Relaxed point defects in MoZn3N4 (Pmn21)

Each is one defect in a periodic cell, named by the atoms that it adds and removes. Nearby atoms may have rearranged, and its site needn't be the most stable one. Unless it was free, the lattice is the bulk crystal's, which may come from another functional.

One N vacancy (Mo8N31Zn24, charge +3), loosely relaxed in r2SCAN:
63
Lattice="6.4993 5.6227 -5.2957 6.4993 -5.6227 -5.2957 -6.4993 5.6227 -5.2957" pbc="T T T"
N 6.498 4.654 -13.995
Zn 4.866 3.725 -13.257
Zn 8.13 3.725 -13.255
Mo 3.263 6.551 -13.235
N 3.26 0.965 -11.378
N 9.736 0.965 -11.378
N 3.292 6.546 -11.359
N 6.498 0.81 -11.204
N 1.548 3.787 -11.207
N 5.025 3.792 -11.179
N 7.972 3.791 -11.18
N 1.527 9.384 -11.201
Zn 4.886 1.826 -10.56
Zn 8.11 1.826 -10.559
Zn 1.64 1.885 -10.633
Zn 3.233 4.671 -10.557
Mo 6.499 4.682 -10.604
Zn 1.585 7.455 -10.589
Mo 0 10.263 -10.589
N 6.498 -0.969 -8.751
N 6.499 4.584 -8.809
N -0.002 4.666 -8.742
N 3.239 -0.818 -8.553
N 9.757 -0.819 -8.554
N -1.732 1.85 -8.571
N 1.727 1.85 -8.571
N -1.723 7.439 -8.561
N 1.722 7.438 -8.56
N 4.765 1.816 -8.542
N 8.231 1.815 -8.542
N 3.263 4.808 -8.546
Zn -0.002 0.997 -8.429
Zn -1.629 3.765 -7.952
Zn 1.626 3.765 -7.953
Zn 4.878 -1.861 -7.919
Zn 8.118 -1.861 -7.92
Mo 3.232 0.931 -7.94
Zn 6.498 0.933 -7.949
Zn 4.837 3.724 -7.919
Zn 8.159 3.724 -7.919
Mo -3.24 6.553 -7.927
Zn -0.001 6.555 -7.94
Mo 3.24 6.552 -7.927
N 3.205 0.923 -6.062
N 6.498 -4.84 -5.897
N 4.949 -1.835 -5.91
N 6.499 0.783 -5.931
N -1.553 3.819 -5.935
N 1.552 3.818 -5.936
N 4.972 3.761 -5.905
Zn 4.857 -3.738 -5.336
Zn 3.265 -0.952 -5.26
Mo 6.5 -0.964 -5.295
Zn 4.915 1.833 -5.294
Zn -3.284 4.72 -5.295
Mo 0.001 4.676 -5.295
Zn 3.282 4.72 -5.295
Zn -1.947 2.098 -5.172
Zn 1.947 2.098 -5.171
N -1.694 1.818 -3.258
N 1.692 1.818 -3.256
N 3.234 -0.814 -3.249
Zn -0.001 0.972 -2.635

One N vacancy (Mo8N31Zn24, charge -3), loosely relaxed in r2SCAN:
63
Lattice="6.4993 5.6227 -5.2957 6.4993 -5.6227 -5.2957 -6.4993 5.6227 -5.2957" pbc="T T T"
N 6.501 4.647 -14.014
Zn 4.853 3.741 -13.231
Zn 8.148 3.74 -13.232
N 3.228 0.963 -11.354
N 9.772 0.962 -11.354
N 3.273 6.588 -11.378
N 6.5 0.818 -11.289
N 1.543 3.782 -11.16
N 4.971 3.794 -11.199
N 8.029 3.792 -11.201
N 1.54 9.408 -11.206
Zn 1.61 1.898 -10.573
Zn 4.892 1.852 -10.612
Zn 8.108 1.851 -10.611
Zn 3.219 4.677 -10.583
Mo 6.501 4.677 -10.578
Zn 1.609 7.466 -10.582
Mo 0.002 10.282 -10.582
Mo 0.001 4.687 -10.342
N 6.5 -0.938 -8.764
N 6.502 4.65 -8.716
N 3.269 -0.823 -8.569
N 9.731 -0.824 -8.569
N -1.718 1.792 -8.552
N 1.721 1.793 -8.55
N 4.796 1.837 -8.576
N 8.206 1.835 -8.575
N 3.256 4.844 -8.553
N -1.749 7.456 -8.558
N 1.753 7.454 -8.557
Zn -1.388 3.872 -8.128
Zn 1.394 3.871 -8.131
Zn 0.002 6.315 -8.13
Zn 4.919 -1.84 -7.866
Zn 8.081 -1.84 -7.867
Zn 0.002 0.942 -7.936
Mo 3.254 0.943 -7.944
Zn 6.5 0.916 -7.879
Mo 9.749 0.943 -7.944
Zn 4.842 3.747 -7.94
Zn 8.161 3.746 -7.939
Mo 3.285 6.594 -7.929
N 3.23 0.966 -6.083
N -1.525 3.804 -5.989
N 1.528 3.804 -5.988
N 6.501 -4.837 -5.905
N 4.957 -1.841 -5.862
N 0.002 0.81 -5.904
N 6.501 0.826 -5.856
N 4.963 3.786 -5.91
Zn 4.891 -3.725 -5.278
Zn 3.282 -0.946 -5.287
Zn 4.893 1.844 -5.287
Zn -1.611 1.913 -5.305
Zn 1.615 1.913 -5.305
Zn -3.227 4.677 -5.318
Mo 0.001 4.688 -5.334
Zn 3.23 4.676 -5.317
N 3.246 -0.779 -3.258
N -1.678 1.87 -3.274
N 1.681 1.87 -3.272
Zn 0.002 0.948 -2.646
Mo 3.22 0.972 -2.634

One N vacancy (Mo8N31Zn24, charge -1), loosely relaxed in r2SCAN:
63
Lattice="6.4993 5.6227 -5.2957 6.4993 -5.6227 -5.2957 -6.4993 5.6227 -5.2957" pbc="T T T"
N 6.5 4.652 -14.03
Zn 4.863 3.75 -13.234
Zn 8.138 3.753 -13.235
N 3.249 0.984 -11.374
N 9.754 0.986 -11.372
N 3.26 6.605 -11.38
N 6.5 0.803 -11.289
N 4.97 3.799 -11.204
N 8.028 3.797 -11.206
N 1.54 9.42 -11.21
N 1.546 3.832 -11.126
Zn 1.612 1.878 -10.576
Zn 4.903 1.863 -10.606
Zn 8.097 1.862 -10.605
Zn 3.268 4.718 -10.58
Mo 6.501 4.679 -10.576
Zn 1.594 7.483 -10.596
Mo -0.001 4.641 -10.459
N 6.499 -0.957 -8.751
N 6.502 4.654 -8.716
N 3.269 -0.814 -8.561
N 9.729 -0.82 -8.559
N -1.717 1.803 -8.556
N 1.72 1.809 -8.552
N 4.79 1.84 -8.573
N 8.211 1.837 -8.574
N -1.722 7.457 -8.561
N 1.735 7.461 -8.56
N 3.176 4.808 -8.544
Zn 0.01 6.368 -8.133
Zn -1.417 3.784 -8.038
Zn 1.425 3.789 -8.03
Zn 4.888 -1.868 -7.906
Zn 8.111 -1.87 -7.906
Zn 0.002 0.929 -7.94
Mo 3.263 0.95 -7.94
Zn 6.5 0.925 -7.904
Mo 9.742 0.946 -7.942
Zn 4.831 3.758 -7.944
Zn 8.172 3.755 -7.945
Mo -3.238 6.576 -7.941
Mo 3.25 6.581 -7.938
N 3.24 0.982 -6.084
N -1.522 3.798 -5.964
N 1.525 3.796 -5.962
N 6.502 -4.813 -5.908
N 0.001 0.809 -5.904
N 6.496 0.814 -5.891
N 4.959 3.8 -5.913
N 4.95 -1.787 -5.839
Zn 4.892 -3.739 -5.284
Zn 3.232 -0.908 -5.286
Zn -1.611 1.898 -5.296
Zn 1.613 1.897 -5.293
Zn 4.905 1.864 -5.301
Zn -3.231 4.687 -5.318
Mo 0.002 4.687 -5.318
Zn 3.231 4.689 -5.314
Mo 6.5 4.671 -5.299
N 3.328 -0.818 -3.251
N -1.704 1.839 -3.262
N 1.712 1.838 -3.257
Zn 0.003 0.94 -2.648

One Zn vacancy (Mo8N32Zn23, charge -2), loosely relaxed in r2SCAN:
63
Lattice="6.4993 5.6227 -5.2957 6.4993 -5.6227 -5.2957 -6.4993 5.6227 -5.2957" pbc="T T T"
N 6.502 4.493 -14.134
Zn 4.879 3.798 -13.226
Zn 8.126 3.797 -13.226
N 3.254 0.956 -11.385
N 9.748 0.955 -11.384
N 3.252 6.604 -11.364
N 6.501 0.801 -11.211
N 1.529 3.785 -11.209
N 4.948 3.793 -11.207
N 8.056 3.792 -11.208
N 1.558 9.394 -11.249
Zn 1.592 1.847 -10.556
Zn 4.882 1.882 -10.578
Zn 8.12 1.881 -10.577
Mo 0.002 4.666 -10.581
Zn 3.249 4.696 -10.614
Mo 6.503 4.688 -10.579
Zn 1.629 7.501 -10.572
N 6.5 -0.975 -8.735
N 0.001 4.66 -8.722
N 6.502 4.656 -8.701
N 3.25 -0.817 -8.586
N 9.752 -0.819 -8.585
N 4.838 1.816 -8.562
N 8.168 1.814 -8.56
N -1.894 1.915 -8.603
N 1.899 1.915 -8.602
N 3.251 4.831 -8.575
N -1.715 7.463 -8.546
N 1.719 7.463 -8.545
Zn 4.866 3.737 -7.971
Zn 8.137 3.735 -7.971
Zn 4.852 -1.866 -7.944
Zn 8.148 -1.867 -7.945
Zn 6.502 0.929 -7.924
Mo 3.263 0.961 -7.946
Mo 9.745 0.958 -7.946
Zn -1.628 3.746 -7.931
Zn 1.63 3.747 -7.932
Mo -3.251 6.578 -7.94
Zn 0.002 6.575 -7.945
Mo 3.256 6.578 -7.939
N 3.25 0.982 -6.068
N 4.944 3.772 -5.952
N 6.502 -4.8 -5.892
N 4.975 -1.837 -5.912
N 6.501 0.801 -5.887
N -1.531 3.792 -5.912
N 1.534 3.792 -5.914
N 0.001 0.784 -5.762
Zn 4.912 -3.777 -5.261
Zn 3.255 -0.926 -5.318
Zn -1.608 1.858 -5.319
Zn 1.609 1.859 -5.32
Zn 4.874 1.878 -5.278
Mo 6.501 4.636 -5.319
Zn -3.264 4.675 -5.299
Mo 0.002 4.669 -5.293
Zn 3.267 4.674 -5.299
N 3.251 -0.792 -3.278
N -1.712 1.839 -3.26
N 1.716 1.839 -3.26
Zn 0.002 0.923 -2.627

One Mo vacancy (Mo7N32Zn24, charge -6), loosely relaxed in r2SCAN:
63
Lattice="6.4993 5.6227 -5.2957 6.4993 -5.6227 -5.2957 -6.4993 5.6227 -5.2957" pbc="T T T"
N 6.502 4.654 -13.975
Mo 3.269 6.573 -13.252
Zn 4.831 3.748 -13.222
Zn 8.174 3.748 -13.221
N 3.242 0.922 -11.403
N 9.761 0.922 -11.402
N 3.298 6.608 -11.396
N 6.502 0.913 -11.173
N 1.705 3.722 -11.243
N 4.999 3.809 -11.206
N 8.001 3.808 -11.206
N 1.535 9.446 -11.189
Zn 4.861 1.873 -10.62
Zn 8.141 1.872 -10.619
Zn 1.574 1.974 -10.621
Zn 3.166 4.686 -10.613
Mo 6.501 4.681 -10.57
Zn 1.557 7.387 -10.636
Mo 0.003 10.297 -10.553
N 6.501 -0.963 -8.906
N 6.502 4.64 -8.702
N 3.242 -0.794 -8.575
N 9.76 -0.796 -8.573
N -1.684 1.798 -8.576
N 1.689 1.798 -8.574
N 4.74 1.844 -8.61
N 8.263 1.842 -8.609
N 3.312 4.808 -8.563
N -1.753 7.489 -8.584
N 1.758 7.489 -8.583
Zn -1.616 3.766 -8.158
Zn 1.617 3.767 -8.164
Zn 0.003 6.538 -8.209
Mo 3.235 0.951 -7.957
Zn 6.501 0.785 -7.876
Zn 0.002 0.944 -7.927
Zn 4.884 3.709 -7.905
Zn 8.12 3.706 -7.905
N 0.001 4.68 -7.937
Mo 3.273 6.566 -7.949
Zn 5.032 -1.788 -7.813
Zn 7.97 -1.787 -7.811
N 3.205 0.985 -6.1
N 4.792 -1.904 -5.952
N 6.501 0.968 -6.002
N 6.502 -4.834 -5.889
N 0.002 0.822 -5.904
N -1.603 3.754 -5.868
N 1.608 3.754 -5.868
N 4.97 3.824 -5.893
Mo 0.004 4.694 -5.569
Zn 4.932 -3.65 -5.327
Zn 3.335 -0.938 -5.317
Zn 4.945 1.762 -5.34
Zn -1.611 1.891 -5.267
Zn 1.615 1.891 -5.266
Zn -3.237 4.673 -5.288
Zn 3.243 4.673 -5.288
N 3.191 -0.816 -3.268
N -1.686 1.807 -3.258
N 1.69 1.808 -3.256
Mo 3.23 0.943 -2.654
Zn 0.002 0.938 -2.611

One interstitial Zn atom (Mo8N32Zn25, charge +2), loosely relaxed in r2SCAN:
65
Lattice="6.4993 5.6227 -5.2957 6.4993 -5.6227 -5.2957 -6.4993 5.6227 -5.2957" pbc="T T T"
N 6.499 4.573 -14.038
Zn 4.85 3.699 -13.227
Zn 8.149 3.7 -13.227
Mo 3.256 6.579 -13.243
N 3.315 0.925 -11.414
N 9.683 0.925 -11.413
N 3.257 6.593 -11.399
N 6.499 0.791 -11.24
N 1.522 3.821 -11.241
N 4.97 3.775 -11.203
N 8.029 3.774 -11.203
N 1.532 9.443 -11.213
Zn 1.73 1.863 -10.793
Zn 4.902 1.859 -10.588
Zn 8.097 1.859 -10.588
Zn 3.26 4.687 -10.626
Zn 1.636 7.527 -10.613
Mo 6.5 4.635 -10.542
Zn 0.001 2.577 -9.115
N 0 4.595 -8.792
N 6.499 -0.925 -8.735
N 6.5 4.647 -8.697
N 4.77 1.835 -8.567
N 8.229 1.834 -8.566
N -1.7 1.863 -8.572
N 1.702 1.865 -8.572
N 3.292 4.83 -8.609
N -1.706 7.43 -8.599
N 1.707 7.43 -8.597
N 3.227 -0.795 -8.549
N 9.772 -0.795 -8.548
Zn 4.864 -1.844 -7.984
Zn 8.135 -1.845 -7.985
Zn 6.499 0.978 -7.982
Zn 0 6.566 -7.962
Mo 3.245 6.575 -7.972
Mo 3.243 0.957 -7.947
Zn 4.873 3.748 -7.934
Zn 8.127 3.748 -7.934
Zn -1.783 3.863 -7.82
Zn 1.785 3.863 -7.821
Zn -0.01 0.606 -7.735
N 3.241 0.97 -6.103
N 6.499 0.888 -5.951
N 6.5 -4.765 -5.871
N 4.978 -1.802 -5.944
N -1.544 3.784 -5.872
N 1.545 3.783 -5.873
N 4.968 3.82 -5.916
N 0 0.794 -5.816
Zn 4.771 -3.761 -5.496
Mo 6.499 -0.86 -5.392
Zn 3.24 -0.936 -5.331
Zn -1.623 1.87 -5.266
Zn 1.622 1.87 -5.268
Zn 4.863 1.904 -5.318
Zn -3.257 4.685 -5.268
Mo 0.001 4.682 -5.288
Zn 3.258 4.685 -5.268
Mo 6.5 4.683 -5.299
N 3.208 -0.794 -3.314
N -1.714 1.851 -3.241
N 1.715 1.85 -3.241
Zn 0 0.943 -2.656
Mo 3.256 0.951 -2.678

Mo in place of one Zn atom (Mo9N32Zn23, charge +4), loosely relaxed in r2SCAN:
64
Lattice="6.4993 5.6227 -5.2957 6.4993 -5.6227 -5.2957 -6.4993 5.6227 -5.2957" pbc="T T T"
N 6.511 4.629 -14.058
Zn 8.131 3.733 -13.195
Zn 4.855 3.754 -13.227
Mo 3.24 6.573 -13.23
N 9.759 0.95 -11.38
N 3.238 6.577 -11.375
N 3.157 1.021 -11.272
N 6.488 0.789 -11.219
N 1.562 3.664 -11.213
N 4.977 3.77 -11.208
N 8.035 3.78 -11.185
N 1.518 9.423 -11.188
Zn 8.113 1.85 -10.583
Mo 1.62 1.88 -10.63
Zn 4.978 1.889 -10.55
Zn 3.339 4.738 -10.571
Mo 6.508 4.664 -10.582
Zn 1.633 7.479 -10.558
Mo 0.003 10.276 -10.584
N -0.041 4.678 -8.761
N 6.494 -0.969 -8.73
N 1.653 1.855 -8.748
N 6.493 4.664 -8.718
N 9.767 -0.802 -8.563
N -1.715 1.838 -8.554
N 8.213 1.831 -8.553
N 3.236 4.802 -8.564
N -1.734 7.442 -8.559
N 3.251 -0.791 -8.532
N 4.788 1.809 -8.538
N 1.72 7.461 -8.545
Zn 8.158 -1.846 -8.07
Zn 4.879 -1.877 -7.934
Zn -0.078 0.91 -7.911
Mo 3.28 0.939 -7.948
Zn 6.528 0.923 -7.944
Zn -1.64 3.742 -7.92
Zn 8.107 3.736 -7.949
Zn 1.62 3.834 -7.912
Zn 4.864 3.76 -7.936
Zn 0.015 6.577 -7.94
Mo 3.253 6.574 -7.937
N 3.269 0.961 -6.125
N 6.588 -4.675 -5.885
N 4.954 -1.794 -5.901
N 0.021 0.799 -5.919
N 6.507 0.799 -5.907
N -1.551 3.792 -5.908
N 1.529 3.77 -5.92
N 4.99 3.797 -5.9
Zn 4.776 -3.689 -5.253
Zn 3.214 -0.934 -5.298
Mo 6.458 -0.925 -5.286
Zn -1.615 1.864 -5.298
Zn 1.606 1.871 -5.33
Zn 4.891 1.876 -5.306
Mo -0.01 4.663 -5.294
Zn 3.241 4.685 -5.295
Zn -3.237 4.585 -5.239
N -1.722 1.845 -3.261
N 1.738 1.821 -3.263
N 3.242 -0.783 -3.244
Zn -0.023 0.944 -2.777
Mo 3.254 0.95 -2.682
